Relaxed structures from a DFT study of RuCp2 adsorbed on TiN(111), with a full layer of O in the places of the next N, and H on one O in three

They can include metastable forms and reference structures, such as a clean host or a free molecule. Learned potentials proposed many of the starting structures, and made any amorphous part.

A slab (C10H14N36O24RuTi48), relaxed in r2SCAN+rVV10 with the first 48 atoms held:
133
Lattice="10.3475 0 0 -5.1737 8.9612 0 0 0 31" pbc="T T F"
O 1.725 0 5
O 6.898 0 5
O -0.862 1.494 5
O 4.311 1.494 5
O 1.725 2.987 5
O 6.898 2.987 5
O -0.862 4.481 5
O 4.311 4.481 5
O -3.449 5.974 5
O 1.725 5.974 5
O -0.862 7.468 5
O 4.311 7.468 5
Ti 3.449 0 5.95
Ti 8.623 0 5.95
Ti 0.862 1.494 5.95
Ti 6.036 1.494 5.95
Ti -1.725 2.987 5.95
Ti 3.449 2.987 5.95
Ti 0.862 4.481 5.95
Ti 6.036 4.481 5.95
Ti -1.725 5.974 5.95
Ti 3.449 5.974 5.95
Ti -4.311 7.468 5.95
Ti 0.862 7.468 5.95
N 0 0 7.17
N 5.174 0 7.17
N 2.587 1.494 7.17
N 7.761 1.494 7.17
N 0 2.987 7.17
N 5.174 2.987 7.17
N -2.587 4.481 7.17
N 2.587 4.481 7.17
N 0 5.974 7.17
N 5.174 5.974 7.17
N -2.587 7.468 7.17
N 2.587 7.468 7.17
Ti 1.725 0 8.389
Ti 6.898 0 8.389
Ti -0.862 1.494 8.389
Ti 4.311 1.494 8.389
Ti 1.725 2.987 8.389
Ti 6.898 2.987 8.389
Ti -0.862 4.481 8.389
Ti 4.311 4.481 8.389
Ti -3.449 5.974 8.389
Ti 1.725 5.974 8.389
Ti -0.862 7.468 8.389
Ti 4.311 7.468 8.389
N 0.861 1.498 9.615
N 6.034 1.498 9.616
N -1.721 2.987 9.616
N 3.454 2.988 9.616
N 0.861 4.477 9.613
N 6.033 4.477 9.614
N -1.726 5.978 9.615
N 3.447 5.978 9.615
N -4.308 7.468 9.616
N 0.866 7.468 9.616
N -1.726 8.958 9.614
N 3.447 8.958 9.613
Ti 0 0 10.837
Ti 5.174 0 10.839
Ti 2.586 1.493 10.839
Ti 7.759 1.492 10.839
Ti -2.587 4.48 10.839
Ti 2.588 4.481 10.84
Ti -0.001 5.974 10.837
Ti 5.172 5.973 10.84
Ti 0.002 2.99 10.854
Ti 5.175 2.988 10.857
Ti -2.587 7.469 10.854
Ti 2.588 7.47 10.856
N -0.858 1.5 12.068
N 4.317 1.502 12.07
N 1.712 2.986 12.068
N 6.885 2.987 12.071
N -0.857 4.469 12.067
N 4.317 4.472 12.073
N -3.443 5.982 12.067
N 1.731 5.982 12.067
N -0.874 7.468 12.069
N 4.298 7.466 12.068
N -3.441 8.951 12.067
N 1.73 8.951 12.068
Ti 3.369 2.989 13.25
Ti 0.9 4.548 13.247
Ti 0.796 7.468 13.249
Ti 5.96 7.469 13.241
Ti 3.49 0.07 13.258
Ti 8.657 0.058 13.255
Ti 0.902 1.423 13.252
Ti 6.077 1.423 13.254
Ti 8.543 2.987 13.251
Ti 6.076 4.552 13.257
Ti -1.683 5.904 13.252
Ti 3.485 5.913 13.262
O 2.585 1.491 14.27
O 7.762 1.491 14.273
O 2.581 4.477 14.273
O 7.759 4.478 14.27
O -0.002 5.97 14.261
O 5.175 5.974 14.274
O -0.004 8.957 14.274
O 5.173 8.959 14.261
O -0.001 2.984 14.387
O 5.172 2.984 14.386
O -2.588 7.464 14.387
O 2.584 7.466 14.398
H 5.168 2.979 15.348
H 0.001 2.987 15.351
H -2.601 7.458 15.35
H 2.579 7.467 15.38
H 1.61 5.358 16.237
H 4.878 7.26 16.232
H 8.701 0.644 16.297
H 0.246 7.695 16.295
C 1.335 5.913 17.122
C 4.535 7.773 17.118
C 8.992 0.052 17.152
C 0.614 7.15 17.152
Ru 2.586 7.446 18.065
C 8.741 0.377 18.519
C 1.619 5.536 18.469
C 4.724 7.338 18.464
C 0.456 7.534 18.518
H 2.148 4.649 18.78
H 5.233 6.437 18.772
H 8.222 1.253 18.877
H -0.046 8.42 18.873
C 1.074 6.536 19.332
C 4.129 8.305 19.33
H 1.123 6.538 20.41
H 4.106 8.262 20.408

A slab (C10H14N36O24RuTi48), relaxed in r2SCAN+rVV10 with the first 48 atoms held:
133
Lattice="10.3475 0 0 -5.1737 8.9612 0 0 0 31" pbc="T T F"
O 1.725 0 5
O 6.898 0 5
O -0.862 1.494 5
O 4.311 1.494 5
O 1.725 2.987 5
O 6.898 2.987 5
O -0.862 4.481 5
O 4.311 4.481 5
O -3.449 5.974 5
O 1.725 5.974 5
O -0.862 7.468 5
O 4.311 7.468 5
Ti 3.449 0 5.95
Ti 8.623 0 5.95
Ti 0.862 1.494 5.95
Ti 6.036 1.494 5.95
Ti -1.725 2.987 5.95
Ti 3.449 2.987 5.95
Ti 0.862 4.481 5.95
Ti 6.036 4.481 5.95
Ti -1.725 5.974 5.95
Ti 3.449 5.974 5.95
Ti -4.311 7.468 5.95
Ti 0.862 7.468 5.95
N 0 0 7.17
N 5.174 0 7.17
N 2.587 1.494 7.17
N 7.761 1.494 7.17
N 0 2.987 7.17
N 5.174 2.987 7.17
N -2.587 4.481 7.17
N 2.587 4.481 7.17
N 0 5.974 7.17
N 5.174 5.974 7.17
N -2.587 7.468 7.17
N 2.587 7.468 7.17
Ti 1.725 0 8.389
Ti 6.898 0 8.389
Ti -0.862 1.494 8.389
Ti 4.311 1.494 8.389
Ti 1.725 2.987 8.389
Ti 6.898 2.987 8.389
Ti -0.862 4.481 8.389
Ti 4.311 4.481 8.389
Ti -3.449 5.974 8.389
Ti 1.725 5.974 8.389
Ti -0.862 7.468 8.389
Ti 4.311 7.468 8.389
N 0.861 1.497 9.615
N 6.034 1.498 9.616
N -1.721 2.987 9.616
N 3.453 2.988 9.617
N 0.861 4.477 9.613
N 6.033 4.477 9.614
N -1.727 5.978 9.615
N 3.447 5.978 9.616
N -4.308 7.468 9.616
N 0.866 7.469 9.616
N -1.726 8.958 9.614
N 3.447 8.958 9.613
Ti -0.001 0 10.838
Ti 5.174 0 10.839
Ti 2.586 1.494 10.839
Ti 7.759 1.492 10.839
Ti -2.588 4.48 10.839
Ti 2.588 4.481 10.84
Ti -0.002 5.974 10.837
Ti 5.171 5.973 10.84
Ti 0.002 2.99 10.854
Ti 5.175 2.988 10.857
Ti -2.588 7.469 10.854
Ti 2.587 7.47 10.856
N -0.859 1.501 12.068
N 4.316 1.502 12.07
N 1.711 2.986 12.069
N 6.884 2.987 12.071
N -0.858 4.469 12.067
N 4.316 4.472 12.073
N -3.444 5.982 12.068
N 1.73 5.982 12.067
N -0.875 7.468 12.069
N 4.298 7.466 12.068
N -3.442 8.951 12.068
N 1.73 8.951 12.068
Ti 0.899 4.548 13.248
Ti 0.795 7.468 13.248
Ti 5.959 7.47 13.242
Ti 3.489 0.07 13.257
Ti 8.656 0.058 13.255
Ti 0.901 1.423 13.252
Ti 6.076 1.423 13.253
Ti 3.368 2.989 13.251
Ti 8.542 2.987 13.251
Ti 6.074 4.552 13.258
Ti -1.683 5.904 13.252
Ti 3.484 5.913 13.264
O 2.584 1.49 14.271
O 7.76 1.492 14.273
O 2.579 4.478 14.275
O 7.758 4.479 14.27
O -0.003 5.971 14.261
O 5.174 5.975 14.275
O -0.004 8.957 14.273
O 5.172 8.959 14.262
O -0.002 2.984 14.388
O 5.171 2.984 14.386
O -2.589 7.464 14.387
O 2.582 7.466 14.399
H 5.168 2.979 15.349
H -0.001 2.985 15.351
H -2.6 7.457 15.351
H 2.57 7.47 15.381
H 8.671 0.664 16.287
H 1.579 5.38 16.255
H 4.852 7.282 16.261
H 0.216 7.718 16.276
C 1.296 5.944 17.131
C 0.575 7.181 17.142
C 4.498 7.803 17.138
C 8.955 0.082 17.151
Ru 2.539 7.486 18.07
C 8.689 0.422 18.512
C 1.568 5.581 18.485
C 4.673 7.382 18.491
C 0.405 7.579 18.503
H 2.095 4.697 18.811
H 5.178 6.485 18.815
H -0.101 8.469 18.844
H 8.166 1.302 18.855
C 1.016 6.59 19.333
C 4.068 8.359 19.341
H 1.055 6.603 20.411
H 4.033 8.328 20.419

A slab (C10H14N36O24RuTi48), relaxed in rev-vdW-DF2 with the first 48 atoms held:
133
Lattice="10.362 0 0 -5.181 8.9737 0 0 0 31.0434" pbc="T T F"
O 1.727 0 5.007
O 6.908 0 5.007
O -0.863 1.496 5.007
O 4.317 1.496 5.007
O 1.727 2.991 5.007
O 6.908 2.991 5.007
O -0.863 4.487 5.007
O 4.317 4.487 5.007
O -3.454 5.982 5.007
O 1.727 5.982 5.007
O -0.863 7.479 5.007
O 4.317 7.479 5.007
Ti 3.454 0 5.958
Ti 8.635 0 5.958
Ti 0.863 1.496 5.958
Ti 6.045 1.496 5.958
Ti -1.727 2.991 5.958
Ti 3.454 2.991 5.958
Ti 0.863 4.487 5.958
Ti 6.045 4.487 5.958
Ti -1.727 5.982 5.958
Ti 3.454 5.982 5.958
Ti -4.317 7.479 5.958
Ti 0.863 7.479 5.958
N 0 0 7.18
N 5.181 0 7.18
N 2.591 1.496 7.18
N 7.772 1.496 7.18
N 0 2.991 7.18
N 5.181 2.991 7.18
N -2.591 4.487 7.18
N 2.591 4.487 7.18
N 0 5.982 7.18
N 5.181 5.982 7.18
N -2.591 7.479 7.18
N 2.591 7.479 7.18
Ti 1.727 0 8.401
Ti 6.908 0 8.401
Ti -0.863 1.496 8.401
Ti 4.317 1.496 8.401
Ti 1.727 2.991 8.401
Ti 6.908 2.991 8.401
Ti -0.863 4.487 8.401
Ti 4.317 4.487 8.401
Ti -3.454 5.982 8.401
Ti 1.727 5.982 8.401
Ti -0.863 7.479 8.401
Ti 4.317 7.479 8.401
N 0.862 1.5 9.629
N 6.043 1.5 9.629
N -1.723 2.992 9.629
N 3.459 2.992 9.63
N 0.862 4.484 9.627
N 6.042 4.483 9.628
N -1.729 5.987 9.629
N 3.452 5.987 9.629
N -4.314 7.478 9.629
N 0.868 7.479 9.629
N -1.728 8.97 9.627
N 3.452 8.971 9.627
Ti 0 0 10.852
Ti 5.182 0 10.854
Ti 2.59 1.496 10.854
Ti 7.77 1.495 10.854
Ti 0.002 2.994 10.869
Ti 5.183 2.992 10.872
Ti -2.591 4.487 10.853
Ti 2.592 4.487 10.854
Ti -0.002 5.983 10.851
Ti 5.179 5.981 10.854
Ti -2.591 7.48 10.869
Ti 2.592 7.48 10.871
N -0.859 1.503 12.083
N 4.323 1.504 12.085
N 1.714 2.99 12.083
N 6.895 2.991 12.086
N -0.859 4.475 12.081
N 4.322 4.478 12.087
N -3.448 5.99 12.082
N 1.733 5.99 12.08
N -0.875 7.478 12.084
N 4.304 7.476 12.082
N -3.446 8.964 12.082
N 1.733 8.964 12.082
Ti 3.495 0.069 13.274
Ti 8.668 0.057 13.271
Ti 0.902 1.425 13.269
Ti 6.085 1.425 13.271
Ti 3.374 2.993 13.268
Ti 8.556 2.99 13.268
Ti 0.901 4.554 13.263
Ti 6.084 4.558 13.274
Ti -1.685 5.913 13.268
Ti 3.489 5.923 13.279
Ti 0.798 7.478 13.265
Ti 5.968 7.479 13.258
O 2.588 1.493 14.297
O 7.772 1.492 14.3
O 2.584 4.484 14.3
O 7.77 4.485 14.297
O -0.002 5.978 14.286
O 5.182 5.983 14.3
O -0.003 8.968 14.3
O 5.18 8.971 14.287
O -0.001 2.989 14.412
O 5.179 2.989 14.411
O -2.592 7.475 14.412
O 2.587 7.475 14.423
H 0.001 2.992 15.386
H 5.176 2.984 15.384
H -2.605 7.469 15.385
H 2.58 7.474 15.417
H 1.604 5.332 16.296
H 4.9 7.238 16.3
H 0.231 7.683 16.345
H 8.727 0.627 16.351
C 9.01 0.029 17.215
C 1.327 5.896 17.184
C 0.605 7.138 17.209
C 4.546 7.757 17.188
Ru 2.583 7.435 18.126
C 1.611 5.522 18.537
C 4.724 7.323 18.542
C 8.747 0.359 18.584
C 0.446 7.529 18.578
H 8.227 1.245 18.939
H 2.14 4.627 18.855
H 5.235 6.417 18.859
H -0.064 8.421 18.933
C 1.065 6.53 19.4
C 4.121 8.296 19.405
H 1.111 6.535 20.486
H 4.092 8.258 20.491

A slab (C10H14N36O24RuTi48), relaxed in vdW-DF2 with the first 48 atoms held:
133
Lattice="10.6041 0 0 -5.3021 9.1834 0 0 0 31.7688" pbc="T T F"
O 1.768 0 5.124
O 7.069 0 5.124
O -0.883 1.531 5.124
O 4.418 1.531 5.124
O 1.768 3.061 5.124
O 7.069 3.061 5.124
O -0.883 4.592 5.124
O 4.418 4.592 5.124
O -3.535 6.122 5.124
O 1.768 6.122 5.124
O -0.883 7.653 5.124
O 4.418 7.653 5.124
Ti 3.534 0 6.098
Ti 8.837 0 6.098
Ti 0.883 1.531 6.098
Ti 6.186 1.531 6.098
Ti -1.768 3.061 6.098
Ti 3.534 3.061 6.098
Ti 0.883 4.592 6.098
Ti 6.186 4.592 6.098
Ti -1.768 6.122 6.098
Ti 3.534 6.122 6.098
Ti -4.418 7.653 6.098
Ti 0.883 7.653 6.098
N 0 0 7.348
N 5.302 0 7.348
N 2.651 1.531 7.348
N 7.953 1.531 7.348
N 0 3.061 7.348
N 5.302 3.061 7.348
N -2.651 4.592 7.348
N 2.651 4.592 7.348
N 0 6.122 7.348
N 5.302 6.122 7.348
N -2.651 7.653 7.348
N 2.651 7.653 7.348
Ti 1.768 0 8.597
Ti 7.069 0 8.597
Ti -0.883 1.531 8.597
Ti 4.418 1.531 8.597
Ti 1.768 3.061 8.597
Ti 7.069 3.061 8.597
Ti -0.883 4.592 8.597
Ti 4.418 4.592 8.597
Ti -3.535 6.122 8.597
Ti 1.768 6.122 8.597
Ti -0.883 7.653 8.597
Ti 4.418 7.653 8.597
N 0.882 1.536 9.852
N 6.184 1.536 9.852
N -1.763 3.062 9.853
N 3.54 3.062 9.853
N 0.882 4.588 9.85
N 6.183 4.588 9.852
N -1.77 6.127 9.852
N 3.533 6.127 9.852
N -4.414 7.653 9.852
N 0.888 7.654 9.852
N -1.769 9.18 9.851
N 3.532 9.18 9.85
Ti 0 0.001 11.096
Ti 5.303 0 11.099
Ti 2.65 1.531 11.099
Ti 7.951 1.53 11.099
Ti 0.003 3.066 11.128
Ti 5.305 3.063 11.132
Ti -2.651 4.592 11.099
Ti 2.653 4.592 11.099
Ti -0.003 6.123 11.096
Ti 5.299 6.121 11.099
Ti -2.651 7.655 11.128
Ti 2.653 7.656 11.13
N -0.88 1.538 12.364
N 4.423 1.538 12.367
N 1.756 3.06 12.366
N 7.058 3.061 12.368
N -0.88 4.582 12.364
N 4.423 4.584 12.37
N -3.53 6.129 12.364
N 1.773 6.129 12.362
N -0.894 7.653 12.365
N 4.407 7.651 12.363
N -3.528 9.175 12.364
N 1.772 9.175 12.364
Ti 3.584 0.082 13.588
Ti 8.877 0.07 13.58
Ti 0.93 1.449 13.583
Ti 6.234 1.449 13.585
Ti 3.442 3.065 13.58
Ti 8.744 3.061 13.581
Ti 0.928 4.67 13.576
Ti 6.231 4.676 13.588
Ti -1.717 6.042 13.583
Ti 3.579 6.05 13.592
Ti 0.804 7.655 13.575
Ti 6.097 7.655 13.569
O 2.649 1.528 14.607
O 7.955 1.528 14.61
O 2.645 4.591 14.61
O 7.952 4.591 14.607
O -0.001 6.12 14.598
O 5.303 6.126 14.611
O -0.002 9.178 14.611
O 5.3 9.182 14.598
O -0.001 3.059 14.726
O 5.301 3.059 14.726
O -2.652 7.65 14.726
O 2.649 7.652 14.729
H 0.001 3.061 15.697
H 5.297 3.055 15.697
H -2.663 7.645 15.697
H 2.644 7.655 15.713
H 1.65 5.489 16.726
H 5.033 7.587 16.743
H 8.9 0.706 16.783
H 0.209 7.787 16.794
C 9.198 0.125 17.641
C 1.367 6.038 17.61
C 0.603 7.257 17.647
C 4.658 8.087 17.621
Ru 2.64 7.657 18.561
C 8.924 0.452 19.011
C 1.669 5.665 18.962
C 0.435 7.633 19.021
C 4.853 7.664 18.978
H 2.22 4.79 19.269
H 5.397 6.79 19.296
H 8.382 1.316 19.36
H -0.104 8.494 19.381
C 1.092 6.648 19.835
C 4.214 8.621 19.838
H 1.134 6.642 20.913
H 4.194 8.59 20.916
